Relaxed surfaces of CY3 (C2/m)

Miller indices refer to the conventional cell with roughly a = 6.2 Å, b = 10.8 Å, c = 6.3 Å, beta = 109.2°. A slab's termination, or an adsorbate's site, needn't be the most stable one. Unless it was free, the lattice is the bulk crystal's, which may come from another functional.

A (001) slab (4 C and 12 Y atoms, net moment 9.9 μB), relaxed in r2SCAN+D4 with the first 6 atoms held:
16
Lattice="6.2756 0 0 3.1378 5.4246 0 0 0 24.2077" pbc="T T F"
Y 2.066 1.875 10.437
Y 5.204 3.55 10.437
Y 5.069 0 10.49
Y 1.045 0 13.717
Y 4.04 1.889 13.769
Y 7.177 3.536 13.769
Y 3.188 0 7.697
Y 6.171 1.885 7.708
Y 3.034 3.54 7.708
C 4.125 1.803 9.033
C 7.263 3.621 9.033
C 1.985 1.805 15.164
C 5.123 3.619 15.164
Y 2.921 0 16.505
Y 6.215 1.889 16.501
Y 3.078 3.535 16.501

A (131) slab (8 C and 24 Y atoms, net moment 7.6 μB), relaxed in r2SCAN+D4 with the first 16 atoms held:
32
Lattice="8.1988 0 0 -3.472 9.7825 0 0 0 23.2633" pbc="T T F"
Y 5.181 4.458 10.225
Y -1.421 7.875 10.248
Y 3.694 1.228 10.32
Y 3.226 9.535 10.348
C 5.972 2.132 10.369
Y 0.149 2.884 10.435
C 0.908 8.648 10.351
Y 1.757 6.312 10.463
Y 6.019 2.203 12.823
Y 0.951 8.568 12.801
C 0.149 2.975 12.926
Y 2.468 3.862 12.923
Y -0.537 5.338 12.896
C 1.741 6.242 12.944
Y 0.999 0.639 13.038
Y 4.117 6.994 13.01
Y 1.215 0.256 7.719
Y -0.834 5.474 7.677
Y 4.412 6.918 7.709
Y 2.852 3.817 7.797
C 5.082 4.611 7.867
C -1.556 7.789 7.874
Y 5.996 2.219 7.952
Y 0.876 8.559 7.955
Y 0.171 2.874 15.321
Y 1.818 6.311 15.316
C 1.076 0.484 15.396
C 4.242 7.088 15.386
Y 3.314 1.278 15.459
Y 4.944 4.838 15.534
Y -1.719 7.957 15.538
Y 3.532 9.4 15.595

A (22-1) slab (8 C and 24 Y atoms, net moment 14.2 μB), relaxed in r2SCAN+D4 with the first 12 atoms held:
32
Lattice="6.2668 0 0 -0.9923 12.2553 0 0 0 25.4165" pbc="T T F"
Y 1.526 5.741 10.765
Y 5.659 2.485 11.17
Y 2.737 12.035 11.571
Y 0.586 8.781 11.976
C 2.61 7.419 12.257
Y 4.659 6.023 12.388
Y 2.638 2.748 13.029
C 4.693 1.419 13.166
Y -0.541 12.249 13.454
Y 3.591 8.993 13.859
Y 1.662 6.287 14.261
Y 5.778 3.034 14.665
Y 5.961 1.821 7.671
Y 2.448 11.673 8.025
C 1.575 0.715 8.321
Y 0.469 8.188 8.572
Y 4.767 5.497 8.954
Y 2.769 2.385 9.32
C 4.701 0.846 9.463
Y -0.582 11.674 9.809
Y 3.681 8.498 10.331
C -0.51 7.103 10.38
C 1.549 1.676 15.046
Y 3.626 0.285 15.089
Y 0.64 9.358 15.627
C 2.613 7.932 15.968
Y 4.547 6.389 16.103
Y 2.54 3.277 16.476
Y 0.571 0.588 16.854
C -0.527 8.057 17.107
Y 3.874 9.351 17.41
Y 1.353 6.95 17.758

A (11-1) slab (6 C and 18 Y atoms, net moment 7.3 μB), relaxed in r2SCAN+D4 with the first 8 atoms held:
24
Lattice="6.2668 0 0 -2.0673 7.0417 0 0 0 27.9374" pbc="T T F"
Y 3.729 2.955 12.331
Y 2.638 6.256 12.544
C 4.693 5.08 13.178
Y 1.579 0.103 13.947
Y 0.451 3.872 13.989
C 1.535 5.993 14.728
Y 3.584 4.752 15.381
Y 4.584 1.018 15.607
Y 0.681 0.262 7.789
Y -0.404 3.428 7.951
C 1.538 2.211 8.698
Y 2.694 4.322 9.206
Y 3.624 1.059 9.325
C 4.67 3.163 9.988
Y 0.443 1.944 10.795
Y -0.624 5.301 10.9
Y 0.594 5.714 17.023
Y 1.589 2.034 17.138
C 3.631 0.825 17.941
Y 4.674 2.915 18.624
Y 3.54 6.693 18.712
C 0.493 1.772 19.234
Y 2.433 0.54 19.974
Y 1.355 3.712 20.153

A (011) slab (8 C and 24 Y atoms, net moment 13.2 μB), relaxed in r2SCAN+D4 with the first 14 atoms held:
32
Lattice="6.2756 0 0 2.1469 12.4305 0 0 0 26.4413" pbc="T T F"
Y 3.049 10.265 11.102
C 4.132 8.063 11.475
Y 5.069 5.818 11.81
Y 6.329 11.939 11.979
C 7.27 9.663 12.369
Y 2.066 7.481 12.678
Y 0.902 1.132 12.945
Y 5.204 8.942 13.496
Y 4.04 2.569 13.749
C 5.123 0.367 14.122
Y 1.931 10.553 14.458
Y 1.045 4.243 14.626
C 1.985 1.967 15.017
Y 5.204 12.215 15.326
Y 2.967 3.99 7.816
Y 6.217 5.45 8.574
C 1.034 3.3 9.039
Y 1.9 1.138 9.248
Y 3.228 7.129 9.334
C 4.183 4.841 9.695
Y 5.194 2.658 10.076
Y 6.142 8.871 10.268
Y 2.119 4.149 10.989
Y 3.991 5.887 15.457
Y 6.231 1.217 16.154
Y 7.199 7.392 16.348
C 1.945 5.228 16.78
Y 2.909 2.945 17.073
Y 4.231 8.914 17.148
C 5.088 6.755 17.405
Y 6.184 4.631 17.893
Y 3.156 6.095 18.631

A (11-2) slab (8 C and 24 Y atoms, net moment 13.3 μB), relaxed in r2SCAN+D4 with the first 14 atoms held:
32
Lattice="6.2668 0 0 1.0572 10.8593 0 0 0 27.6138" pbc="T T F"
Y 5.778 10.475 11.568
C 4.693 8.281 11.764
Y 3.729 5.998 11.915
Y 1.459 1.157 12.671
C 1.535 9.772 12.769
Y 6.718 7.54 13.016
Y 4.705 2.714 13.72
Y 3.584 8.935 13.893
Y 1.579 4.121 14.604
C 0.494 1.927 14.799
Y 6.854 10.503 14.95
Y 4.584 5.662 15.706
C 3.602 3.418 15.804
Y 2.519 1.186 16.051
Y 5.83 4.483 7.801
Y 2.614 5.853 8.646
Y 0.641 1.57 8.926
C 1.52 3.713 8.978
Y 5.6 7.477 9.593
C 4.626 5.172 9.746
Y 3.605 2.967 10.039
Y 2.627 9.12 10.698
Y 6.681 4.398 10.984
Y 1.62 7.271 16.63
Y 5.673 2.541 16.903
Y 4.694 8.7 17.583
C 3.676 6.496 17.865
Y 2.7 4.187 18.016
C 6.78 7.956 18.635
Y 1.392 10.1 18.693
Y 5.688 5.808 18.965
Y 2.468 7.179 19.811

A (111) slab (6 C and 18 Y atoms, net moment 6.8 μB), relaxed in r2SCAN+D4 with the first 10 atoms held:
24
Lattice="6.2668 0 0 -2.0495 9.4851 0 0 0 25.4724" pbc="T T F"
Y 3.729 1.412 10.873
Y -0.523 6.154 11.125
Y -1.583 9.407 12.043
Y 2.609 4.921 12.218
C 3.718 7.148 12.186
Y 1.663 7.964 13.244
C 0.561 5.766 13.337
Y -0.388 3.467 13.428
Y 4.804 6.722 14.348
Y 2.601 1.978 14.6
Y 4.601 0.938 7.753
Y 3.525 3.998 8.59
Y -0.518 9.126 8.714
C 2.636 1.836 8.804
Y 0.545 2.695 9.732
C 5.8 0.502 9.762
Y 2.774 7.616 9.951
Y 1.514 5.26 15.53
Y 5.786 0.703 15.733
C 0.535 2.893 15.715
C 3.696 1.559 16.672
Y 4.798 3.747 16.763
Y 0.763 8.884 16.885
Y 1.729 2.451 17.725

A (10-1) slab (8 C and 24 Y atoms, net moment 7 μB), relaxed in r2SCAN+D4 with the first 16 atoms held:
32
Lattice="7.3389 0 0 0 10.8492 0 0 0 23.3256" pbc="T T F"
Y 0.02 1.889 10.244
Y 0.02 8.96 10.244
Y 3.462 5.425 10.345
C 1.787 3.629 10.352
Y 0.058 5.425 10.391
C 1.787 7.22 10.352
Y 3.494 1.875 10.487
Y 3.494 8.974 10.487
Y 1.785 3.536 12.838
Y 1.785 7.313 12.838
Y 5.227 0 12.94
C 3.552 1.796 12.946
C 3.552 9.053 12.946
Y 1.823 0 12.985
Y 5.259 3.55 13.081
Y 5.259 7.3 13.081
Y 1.511 0 7.618
Y 5.653 3.473 7.718
Y 5.653 7.376 7.718
Y 5.544 0 7.849
C 7.226 1.75 7.879
C 7.226 9.099 7.879
Y 1.746 3.521 7.969
Y 1.746 7.328 7.969
Y 3.542 1.902 15.345
Y 3.542 8.947 15.345
C 5.414 3.676 15.445
C 5.414 7.173 15.445
Y 7.089 5.425 15.486
Y 6.982 1.95 15.611
Y 6.982 8.899 15.611
Y 3.782 5.425 15.703

A (021) slab (6 C and 18 Y atoms, net moment 6.8 μB), relaxed in r2SCAN+D4 with the first 8 atoms held:
24
Lattice="6.2756 0 0 -0.9909 8.1387 0 0 0 26.4493" pbc="T T F"
Y -0.089 4.993 11.694
Y 5.069 1.655 12.145
C 4.132 3.887 12.558
Y 3.049 6.091 12.922
Y 2.066 2.944 13.507
C 0.994 5.109 13.925
Y 0.054 7.388 14.295
Y 5.204 4.061 14.755
Y 2.948 1.306 7.746
Y 0.91 6.267 8.234
C 1.056 0.257 8.665
Y -0.049 2.451 8.973
Y 4.216 7.46 9.471
C 4.161 1.505 9.764
Y 3.219 3.787 10.27
Y 2.12 0.398 10.809
Y 3.995 0.499 15.633
Y 1.904 5.252 16.181
C 0.963 7.532 16.687
Y 0.912 1.578 16.966
Y 5.175 6.593 17.479
C 5.064 0.64 17.775
Y 4.216 2.774 18.194
Y 2.178 7.744 18.702

A (132) slab (12 C and 36 Y atoms, net moment 18.8 μB), relaxed in r2SCAN+D4 with the first 16 atoms held:
48
Lattice="9.704 0 0 -2.0941 10.6609 0 0 0 26.1615" pbc="T T F"
Y 2.165 10.495 11.643
Y 3.471 3.288 11.732
Y 2.708 6.996 11.693
C 5.517 1.923 12.106
C 4.108 9.015 12.12
Y 6.111 7.625 12.448
Y 7.433 0.435 12.522
Y 6.879 3.931 12.483
Y 0.841 4.704 13.64
Y 1.384 1.205 13.69
Y 0.053 8.158 13.729
C 2.784 3.224 14.117
C 2.1 6.793 14.103
Y 4.788 1.834 14.445
Y 4.015 5.305 14.518
Y 3.461 8.801 14.48
Y 9.177 0.773 7.743
Y 8.355 4.191 7.851
Y 7.558 7.975 7.857
C 0.649 2.798 8.312
C -0.783 9.992 8.313
Y 1.111 8.626 8.538
Y 2.566 1.368 8.58
Y 1.945 4.751 8.667
Y 5.639 5.613 9.609
Y 6.137 2.13 9.727
Y 4.789 9.083 9.739
C 7.54 4.116 10.078
C 6.823 7.732 10.079
Y -0.137 2.77 10.574
Y -0.901 6.235 10.557
Y -1.441 9.698 10.62
Y 8.414 2.364 15.604
Y 7.625 6.095 15.559
Y 7.078 9.56 15.616
C 0.733 1.018 16.108
C -0.645 8.064 16.108
Y 1.382 6.705 16.445
Y 2.127 3.007 16.457
Y 0.531 10.182 16.572
Y 6.328 0.385 17.504
Y 5.709 3.765 17.594
Y 5.071 7.162 17.64
C 7.624 2.337 17.869
C 6.964 5.8 17.87
Y -0.089 0.938 18.331
Y -1.386 7.821 18.325
Y 8.796 4.358 18.449

A (010) slab (4 C and 12 Y atoms, net moment 6.2 μB), relaxed in r2SCAN+D4 with the first 5 atoms held:
16
Lattice="6.2756 0 0 2.1469 6.0673 0 0 0 24.3534" pbc="T T F"
Y 5.196 1.376 11.186
Y 3.222 4.708 11.2
C 5.288 6.043 11.279
Y 2.201 1.428 13.075
Y 6.225 4.655 13.075
Y 5.342 1.427 7.774
Y 3.093 4.636 7.778
C 2.147 6.065 9.337
Y 2.085 1.382 9.529
Y 6.337 4.671 9.555
Y 5.132 1.463 14.897
Y 3.291 4.615 14.898
C 3.138 0.004 15.02
C 0.002 0.006 16.218
Y 1.891 1.188 16.699
Y 6.533 4.897 16.703

A (110) slab (4 C and 12 Y atoms, net moment 6.9 μB), relaxed in r2SCAN+D4 with the first 6 atoms held:
16
Lattice="6.2668 0 0 1.075 6.3456 0 0 0 24.6756" pbc="T T F"
Y 3.713 4.711 10.228
Y 4.659 1.603 11.035
C 2.61 2.923 11.509
Y 6.853 4.276 11.832
Y 1.662 1.049 12.844
Y 3.591 3.67 13.627
Y 4.76 2.552 7.796
Y 6.813 5.238 8.498
Y 1.532 2.028 9.485
C 5.765 3.474 9.635
Y 4.588 0.362 14.562
C 2.671 1.798 15.084
Y 0.739 3.268 15.412
C 5.794 1.493 16.14
Y 1.414 0.18 16.362
Y 3.96 2.547 16.952
